Relaxed structures from a DFT study of the etch step *AlCl2 + *Cl → AlCl3(g) (the Al is an adatom, and takes Cl from the terrace) on NiAl(110) with 1.1 Cl per nm² on its terrace

They can include metastable forms and reference structures, such as a clean host or a free molecule. Learned potentials proposed many of the starting structures, and made any amorphous part.

A slab (Al33Cl3Ni32), relaxed in r2SCAN+rVV10 with the first 32 atoms held:
68
Lattice="11.4299 0 0 -5.7149 8.0822 0 0 0 22.5" pbc="T T F"
Al 1.429 0 6
Al 4.286 0 6
Al 7.144 0 6
Al 10.001 0 6
Ni 0 2.021 6
Ni 2.857 2.021 6
Ni 5.715 2.021 6
Ni 8.572 2.021 6
Al -1.429 4.041 6
Al 1.429 4.041 6
Al 4.286 4.041 6
Al 7.144 4.041 6
Ni -2.857 6.062 6
Ni 0 6.062 6
Ni 2.857 6.062 6
Ni 5.715 6.062 6
Ni 0 0 8.021
Ni 2.857 0 8.021
Ni 5.715 0 8.021
Ni 8.572 0 8.021
Al -1.429 2.021 8.021
Al 1.429 2.021 8.021
Al 4.286 2.021 8.021
Al 7.144 2.021 8.021
Ni -2.857 4.041 8.021
Ni 0 4.041 8.021
Ni 2.858 4.041 8.021
Ni 5.715 4.041 8.021
Al -4.286 6.062 8.021
Al -1.429 6.062 8.021
Al 1.429 6.062 8.021
Al 4.286 6.062 8.021
Al 10.001 0.01 10.031
Ni 0.015 2.021 10.012
Ni 2.854 2.004 10.027
Ni 5.719 2.003 10.028
Ni 8.557 2.021 10.012
Al -1.429 4.015 10.037
Al 1.444 4.033 10.027
Al 4.286 4.031 10
Al 7.128 4.032 10.027
Ni 2.883 6.044 10.029
Ni 5.69 6.044 10.029
Al -4.28 8.066 10.037
Al -1.429 8.05 10.031
Al 1.422 8.066 10.036
Ni -2.854 6.046 10.057
Ni -0.004 6.046 10.057
Ni 0.008 0.012 11.922
Ni 8.563 0.012 11.922
Ni 0.039 4.005 11.931
Ni 8.534 4.005 11.931
Al 4.286 2.004 12.01
Ni 2.927 4.025 11.979
Ni 5.645 4.025 11.979
Ni -2.883 8.075 11.97
Ni 0.026 8.075 11.97
Al 1.436 2.016 12.146
Al 7.136 2.017 12.146
Al 10.001 2.015 12.135
Al -1.429 5.907 12.128
Al 1.476 6.022 12.095
Al 7.098 6.021 12.096
Al 4.286 6.149 12.202
Cl -1.425 7.438 13.835
Al 4.286 4.014 13.993
Cl 4.287 6.025 14.856
Cl 4.289 2.551 15.514

A slab (Al33Cl3Ni32), relaxed in r2SCAN+rVV10 with the first 32 atoms held:
68
Lattice="11.4299 0 0 -5.7149 8.0822 0 0 0 22.5" pbc="T T F"
Al 1.429 0 6
Al 4.286 0 6
Al 7.144 0 6
Al 10.001 0 6
Ni 0 2.021 6
Ni 2.857 2.021 6
Ni 5.715 2.021 6
Ni 8.572 2.021 6
Al -1.429 4.041 6
Al 1.429 4.041 6
Al 4.286 4.041 6
Al 7.144 4.041 6
Ni -2.857 6.062 6
Ni 0 6.062 6
Ni 2.857 6.062 6
Ni 5.715 6.062 6
Ni 0 0 8.021
Ni 2.857 0 8.021
Ni 5.715 0 8.021
Ni 8.572 0 8.021
Al -1.429 2.021 8.021
Al 1.429 2.021 8.021
Al 4.286 2.021 8.021
Al 7.144 2.021 8.021
Ni -2.857 4.041 8.021
Ni 0 4.041 8.021
Ni 2.858 4.041 8.021
Ni 5.715 4.041 8.021
Al -4.286 6.062 8.021
Al -1.429 6.062 8.021
Al 1.429 6.062 8.021
Al 4.286 6.062 8.021
Al 7.136 0 10.013
Ni 2.848 2.026 10.037
Ni 5.701 2.014 9.999
Al 1.42 4.032 10.03
Al 4.293 4.037 10.021
Ni -2.853 6.028 10.024
Ni 0.005 6.034 10.025
Ni 2.851 6.041 10.025
Ni 5.712 6.052 10.007
Al -4.279 8.063 10.02
Al -1.427 8.076 10.002
Al 4.283 8.063 10.008
Ni 0.01 2.024 10.092
Ni 8.587 2.023 10.051
Al -1.415 4.023 10.074
Al 7.139 4.031 10.055
Ni 5.698 0.011 11.919
Ni 5.675 4.034 11.949
Ni 5.705 8.038 11.907
Ni -2.832 8.053 11.905
Ni 2.847 8.077 11.909
Ni 2.855 4.041 11.957
Ni 8.522 4.067 11.983
Al 9.998 1.902 12.117
Al 4.285 2.014 12.123
Al 7.098 2.003 12.098
Ni 0.149 4.058 12.067
Al -1.417 6.112 12.057
Al 1.433 6.127 12.098
Al 4.275 6.057 12.145
Al 7.123 6.057 12.133
Al 1.468 1.907 12.189
Cl -1.461 3.457 13.833
Al 1.889 4.032 14.038
Cl 1.568 1.995 14.801
Cl 1.815 5.403 15.632

A slab (Al33Cl3Ni32), relaxed in r2SCAN+rVV10 with the first 32 atoms held:
68
Lattice="11.4299 0 0 -5.7149 8.0822 0 0 0 22.5" pbc="T T F"
Al 1.429 0 6
Al 4.286 0 6
Al 7.144 0 6
Al 10.001 0 6
Ni 0 2.021 6
Ni 2.857 2.021 6
Ni 5.715 2.021 6
Ni 8.572 2.021 6
Al -1.429 4.041 6
Al 1.429 4.041 6
Al 4.286 4.041 6
Al 7.144 4.041 6
Ni -2.857 6.062 6
Ni 0 6.062 6
Ni 2.857 6.062 6
Ni 5.715 6.062 6
Ni 0 0 8.021
Ni 2.857 0 8.021
Ni 5.715 0 8.021
Ni 8.572 0 8.021
Al -1.429 2.021 8.021
Al 1.429 2.021 8.021
Al 4.286 2.021 8.021
Al 7.144 2.021 8.021
Ni -2.857 4.041 8.021
Ni 0 4.041 8.021
Ni 2.858 4.041 8.021
Ni 5.715 4.041 8.021
Al -4.286 6.062 8.021
Al -1.429 6.062 8.021
Al 1.429 6.062 8.021
Al 4.286 6.062 8.021
Al 4.289 0.001 10.009
Al 7.149 0.003 10.047
Ni 2.836 2.025 10.046
Ni 5.714 2.022 10.016
Ni 8.58 2.004 10.029
Al -1.426 4.037 10.032
Al 1.42 4.035 9.994
Al 4.283 4.016 10.037
Al 7.153 4.033 10.022
Ni -2.842 6.049 10.003
Ni -0.009 6.047 10.005
Al 4.282 8.068 10.017
Ni 0.016 2.006 10.063
Ni 2.869 6.045 10.059
Ni 5.695 6.049 10.056
Al -4.291 8.06 10.055
Ni 5.671 0.013 11.928
Ni 5.749 4.016 11.931
Ni 8.565 4.041 11.943
Ni -2.797 8.048 11.92
Ni 8.585 0.039 11.972
Ni 2.762 4.022 11.965
Ni 0.071 4.051 11.974
Al 1.389 6.124 12.047
Ni 5.679 8.072 11.954
Al 4.28 2.034 12.137
Al 7.133 2.014 12.137
Al -1.422 2.115 12.062
Al 4.27 5.904 12.139
Al -4.248 6.043 12.094
Al -1.414 6.036 12.148
Al 1.441 1.91 12.204
Cl 4.303 7.477 13.832
Al 1.446 4.05 13.983
Cl 1.374 2.008 14.81
Cl 1.501 5.464 15.547

A slab (Al33Cl3Ni32), relaxed in r2SCAN+rVV10 with the first 32 atoms held:
68
Lattice="11.4299 0 0 -5.7149 8.0822 0 0 0 22.5" pbc="T T F"
Al 1.429 0 6
Al 4.286 0 6
Al 7.144 0 6
Al 10.001 0 6
Ni 0 2.021 6
Ni 2.857 2.021 6
Ni 5.715 2.021 6
Ni 8.572 2.021 6
Al -1.429 4.041 6
Al 1.429 4.041 6
Al 4.286 4.041 6
Al 7.144 4.041 6
Ni -2.857 6.062 6
Ni 0 6.062 6
Ni 2.857 6.062 6
Ni 5.715 6.062 6
Ni 0 0 8.021
Ni 2.857 0 8.021
Ni 5.715 0 8.021
Ni 8.572 0 8.021
Al -1.429 2.021 8.021
Al 1.429 2.021 8.021
Al 4.286 2.021 8.021
Al 7.144 2.021 8.021
Ni -2.857 4.041 8.021
Ni 0 4.041 8.021
Ni 2.858 4.041 8.021
Ni 5.715 4.041 8.021
Al -4.286 6.062 8.021
Al -1.429 6.062 8.021
Al 1.429 6.062 8.021
Al 4.286 6.062 8.021
Al 1.43 0 10.036
Al 4.285 0.003 10.02
Al 7.145 0 10.035
Ni 0.012 2.018 10.046
Ni 2.843 2.036 10.038
Ni 5.719 2.022 10.007
Ni 8.572 2.018 10.001
Al -1.438 4.041 10.022
Al 1.417 4.041 10.029
Al 4.304 4.041 10.013
Al 7.15 4.041 10.032
Ni 2.841 6.045 10.039
Ni -2.856 6.064 10.001
Ni 0.012 6.064 10.045
Ni 5.719 6.06 10.007
Al 4.284 8.079 10.02
Ni 2.865 0.006 11.92
Ni 11.42 0.003 11.922
Ni -2.857 4.041 11.936
Ni -0.031 4.041 11.908
Ni 2.868 4.041 11.92
Ni 5.739 4.041 11.926
Ni -0.007 8.078 11.922
Ni 2.863 8.075 11.92
Al 4.294 2.019 12.104
Al 7.148 2.011 12.134
Al 9.976 2.016 12.121
Al -4.282 6.071 12.133
Al -1.453 6.066 12.122
Al 4.294 6.063 12.104
Al 1.433 2.014 12.29
Al 1.433 6.067 12.291
Al 2.641 4.039 14.229
Cl 1.368 2.251 14.735
Cl 1.369 5.826 14.737
Cl 4.276 4.037 15.572

A slab (Al33Cl3Ni32), relaxed in r2SCAN+rVV10 with the first 32 atoms held:
68
Lattice="11.4299 0 0 -5.7149 8.0822 0 0 0 22.5" pbc="T T F"
Al 1.429 0 6
Al 4.286 0 6
Al 7.144 0 6
Al 10.001 0 6
Ni 0 2.021 6
Ni 2.857 2.021 6
Ni 5.715 2.021 6
Ni 8.572 2.021 6
Al -1.429 4.041 6
Al 1.429 4.041 6
Al 4.286 4.041 6
Al 7.144 4.041 6
Ni -2.857 6.062 6
Ni 0 6.062 6
Ni 2.857 6.062 6
Ni 5.715 6.062 6
Ni 0 0 8.021
Ni 2.857 0 8.021
Ni 5.715 0 8.021
Ni 8.572 0 8.021
Al -1.429 2.021 8.021
Al 1.429 2.021 8.021
Al 4.286 2.021 8.021
Al 7.144 2.021 8.021
Ni -2.857 4.041 8.021
Ni 0 4.041 8.021
Ni 2.858 4.041 8.021
Ni 5.715 4.041 8.021
Al -4.286 6.062 8.021
Al -1.429 6.062 8.021
Al 1.429 6.062 8.021
Al 4.286 6.062 8.021
Al 1.432 0.002 10.021
Al 4.284 0.002 10.021
Ni -0.006 2.018 10.001
Ni 2.858 2.041 10.02
Ni 5.72 2.018 10.002
Ni 8.572 2.019 10.003
Al -1.437 4.041 10.024
Al 1.415 4.041 10.025
Al 4.3 4.042 10.024
Al 7.152 4.042 10.024
Ni -2.857 6.067 9.992
Al 1.429 8.08 10.032
Al 4.285 8.08 10.032
Ni 2.857 6.048 10.065
Ni 0.016 6.059 10.055
Ni 5.699 6.059 10.055
Ni 0.017 0.005 11.918
Ni 2.858 0.008 11.921
Ni 5.698 0.005 11.919
Ni -0.037 4.03 11.914
Ni 2.858 4.025 11.931
Ni 5.751 4.03 11.914
Ni 8.573 4.029 11.934
Ni 2.856 8.072 11.918
Al 1.43 2.021 12.128
Al 4.285 2.022 12.13
Al 7.148 2.006 12.137
Al 9.996 2.005 12.136
Al -4.255 6.065 12.109
Al -1.46 6.065 12.11
Al 1.41 6.068 12.261
Al 4.304 6.07 12.259
Al 2.863 4.319 14.233
Cl 1.183 5.762 14.687
Cl 4.534 5.774 14.684
Cl 2.877 2.758 15.652

A slab (Al33Cl3Ni32), relaxed in r2SCAN+rVV10 with the first 32 atoms held:
68
Lattice="11.4299 0 0 -5.7149 8.0822 0 0 0 22.5" pbc="T T F"
Al 1.429 0 6
Al 4.286 0 6
Al 7.144 0 6
Al 10.001 0 6
Ni 0 2.021 6
Ni 2.857 2.021 6
Ni 5.715 2.021 6
Ni 8.572 2.021 6
Al -1.429 4.041 6
Al 1.429 4.041 6
Al 4.286 4.041 6
Al 7.144 4.041 6
Ni -2.857 6.062 6
Ni 0 6.062 6
Ni 2.857 6.062 6
Ni 5.715 6.062 6
Ni 0 0 8.021
Ni 2.857 0 8.021
Ni 5.715 0 8.021
Ni 8.572 0 8.021
Al -1.429 2.021 8.021
Al 1.429 2.021 8.021
Al 4.286 2.021 8.021
Al 7.144 2.021 8.021
Ni -2.857 4.041 8.021
Ni 0 4.041 8.021
Ni 2.858 4.041 8.021
Ni 5.715 4.041 8.021
Al -4.286 6.062 8.021
Al -1.429 6.062 8.021
Al 1.429 6.062 8.021
Al 4.286 6.062 8.021
Al 1.43 0.001 10.036
Al 4.285 0.003 10.02
Al 7.145 0 10.036
Ni 0.01 2.019 10.044
Ni 2.841 2.037 10.039
Ni 5.72 2.023 10.006
Ni 8.574 2.018 10
Al -1.438 4.042 10.021
Al 1.416 4.042 10.029
Al 4.304 4.041 10.013
Al 7.15 4.041 10.031
Ni 2.842 6.045 10.039
Ni -2.858 6.065 10
Ni 0.012 6.065 10.047
Ni 5.719 6.06 10.007
Al 4.284 8.079 10.02
Ni 2.865 0.005 11.919
Ni 11.42 0.004 11.923
Ni -2.857 4.041 11.936
Ni -0.034 4.041 11.908
Ni 2.868 4.041 11.92
Ni 5.741 4.041 11.926
Ni -0.01 8.079 11.923
Ni 2.865 8.076 11.921
Al 4.296 2.019 12.103
Al 7.147 2.01 12.133
Al 9.976 2.016 12.123
Al -4.282 6.071 12.134
Al -1.452 6.066 12.123
Al 4.294 6.063 12.106
Al 1.433 2.016 12.287
Al 1.433 6.068 12.292
Al 2.641 4.034 14.229
Cl 1.362 2.251 14.737
Cl 1.374 5.827 14.736
Cl 4.275 4.012 15.573
